Relaxed surfaces of YSn3 (Pm-3m)

Miller indices refer to the conventional cell with roughly a = 4.7 Å. A slab's termination, or an adsorbate's site, needn't be the most stable one. Unless it was free, the lattice is the bulk crystal's, which may come from another functional.

A (111) slab (18 Sn and 6 Y atoms), relaxed in r2SCAN:
24
Lattice="6.6412 0 0 3.3206 5.7514 0 0 0 28.8563" pbc="T T F"
Sn 5.084 2.935 7.545
Sn 8.199 2.935 7.545
Sn 6.641 5.633 7.545
Y 0 0 7.884
Sn 1.733 1 10.295
Sn 4.908 1 10.295
Sn 3.321 3.751 10.295
Y 6.641 3.834 10.503
Y 3.321 1.917 13.039
Sn 6.641 1.893 13.083
Sn 4.96 4.805 13.083
Sn 8.322 4.805 13.083
Y 0 0 15.818
Sn 3.321 0.024 15.773
Sn 1.681 2.864 15.773
Sn 4.96 2.864 15.773
Y 6.641 3.834 18.354
Sn 1.588 0.917 18.561
Sn 5.053 0.917 18.561
Sn 3.321 3.918 18.561
Y 3.321 1.917 20.973
Sn 6.641 2.036 21.312
Sn 5.084 4.734 21.312
Sn 8.199 4.734 21.312

A (221) slab (42 Sn and 14 Y atoms), relaxed in r2SCAN:
56
Lattice="6.6412 0 0 0 19.9236 0 0 0 26.2574" pbc="T T F"
Sn 1.587 1.467 7.78
Sn 5.054 1.467 7.78
Sn 3.321 8.826 8.411
Sn 0 18.687 8.395
Y 0 8.691 8.793
Y 3.321 18.67 8.775
Sn 1.786 6.12 9.133
Sn 4.855 6.12 9.133
Sn 1.569 16.024 9.204
Sn 5.073 16.024 9.204
Sn 0 3.342 9.816
Sn 3.321 13.281 9.878
Y 3.321 3.357 10.098
Y 0 13.353 10.252
Sn 1.769 10.61 10.575
Sn 4.872 10.61 10.575
Sn 1.635 0.556 10.793
Sn 5.006 0.556 10.793
Sn 0 7.681 11.583
Sn 3.321 17.657 11.626
Y 3.321 7.833 11.695
Y 0 17.737 11.727
Sn 1.642 4.988 12.264
Sn 5 4.988 12.264
Sn 1.701 14.923 12.342
Sn 4.94 14.923 12.342
Y 0 2.214 13.129
Sn 3.321 2.214 13.129
Sn 0 12.176 13.129
Y 3.321 12.176 13.129
Sn 1.701 9.428 13.915
Sn 4.94 9.428 13.915
Sn 1.642 19.363 13.993
Sn 5 19.363 13.993
Y 0 6.615 14.53
Sn 3.321 6.694 14.632
Y 3.321 16.519 14.562
Sn 0 16.67 14.674
Sn 1.635 3.871 15.464
Sn 5.006 3.871 15.464
Sn 1.769 13.741 15.683
Sn 4.872 13.741 15.683
Y 0 10.998 16.005
Y 3.321 1.07 16.16
Sn 0 1.086 16.441
Sn 3.321 11.07 16.38
Sn 1.569 8.327 17.053
Sn 5.073 8.327 17.053
Sn 1.786 18.231 17.124
Sn 4.855 18.231 17.124
Y 3.321 5.681 17.483
Y 0 15.66 17.465
Sn 3.321 15.525 17.846
Sn 0 5.664 17.862
Sn 1.587 2.96 18.477
Sn 5.054 2.96 18.477

A (110) slab (30 Sn and 10 Y atoms), relaxed in r2SCAN:
40
Lattice="6.6412 0 0 0 9.3921 0 0 0 31.903" pbc="T T F"
Sn 0 0 7.747
Y 3.321 0 8.125
Sn 1.517 2.338 9.25
Sn 5.124 2.338 9.25
Sn 1.517 7.054 9.25
Sn 5.124 7.054 9.25
Sn 3.321 4.696 10.794
Y 0 4.696 10.985
Sn 3.321 0 11.101
Y 0 0 11.224
Sn 1.701 2.395 12.578
Sn 4.94 2.395 12.578
Sn 1.701 6.997 12.578
Sn 4.94 6.997 12.578
Y 3.321 0 14.284
Sn 0 4.696 14.292
Y 3.321 4.696 14.288
Sn 0 0 14.371
Sn 1.66 2.348 15.951
Sn 4.981 2.348 15.951
Sn 1.66 7.044 15.951
Sn 4.981 7.044 15.951
Sn 3.321 4.696 17.532
Y 0 0 17.615
Sn 3.321 0 17.611
Y 0 4.696 17.619
Sn 1.62 2.301 19.325
Sn 5.021 2.301 19.325
Sn 1.62 7.091 19.325
Sn 5.021 7.091 19.325
Y 3.321 4.696 20.679
Sn 0 4.696 20.802
Y 3.321 0 20.918
Sn 0 0 21.109
Sn 1.804 2.358 22.653
Sn 4.837 2.358 22.653
Sn 1.804 7.034 22.653
Sn 4.837 7.034 22.653
Y 0 4.696 23.778
Sn 3.321 4.696 24.156

A (211) slab (42 Sn and 14 Y atoms), relaxed in r2SCAN:
56
Lattice="6.6412 0 0 0 16.2675 0 0 0 28.72" pbc="T T F"
Sn 1.696 16.134 7.734
Sn 4.945 16.134 7.734
Sn 3.321 2.343 8.559
Sn 3.321 10.822 8.701
Y 0 2.567 8.933
Y 0 10.894 9.073
Sn 1.592 5.392 9.389
Sn 5.049 5.392 9.389
Sn 1.731 13.547 9.415
Sn 4.91 13.547 9.415
Sn 0 7.895 10.201
Sn 0 16.127 10.539
Y 3.321 8.001 10.576
Y 3.321 16.118 10.822
Sn 1.707 2.652 11.511
Sn 4.934 2.652 11.511
Sn 1.745 10.814 11.552
Sn 4.896 10.814 11.552
Sn 3.321 5.305 12.231
Y 0 5.323 12.45
Y 0 13.508 12.497
Sn 3.321 13.49 12.498
Sn 1.627 8.1 13.313
Sn 5.014 8.1 13.313
Sn 1.642 16.228 13.517
Sn 4.999 16.228 13.517
Sn 0 2.711 14.36
Y 3.321 2.711 14.36
Sn 0 10.845 14.36
Y 3.321 10.845 14.36
Sn 1.642 5.462 15.203
Sn 4.999 5.462 15.203
Sn 1.627 13.59 15.407
Sn 5.014 13.59 15.407
Y 0 8.182 16.223
Sn 3.321 8.201 16.222
Y 0 0.099 16.27
Sn 3.321 0.117 16.489
Sn 1.707 2.77 17.209
Sn 4.934 2.77 17.209
Sn 1.745 10.876 17.168
Sn 4.896 10.876 17.168
Y 3.321 5.572 17.898
Y 3.321 13.689 18.144
Sn 0 5.563 18.181
Sn 0 13.795 18.519
Sn 1.592 0.031 19.331
Sn 5.049 0.031 19.331
Sn 1.731 8.143 19.305
Sn 4.91 8.143 19.305
Y 0 10.796 19.647
Y 0 2.855 19.787
Sn 3.321 10.868 20.019
Sn 3.321 3.079 20.161
Sn 1.696 5.556 20.986
Sn 4.945 5.556 20.986
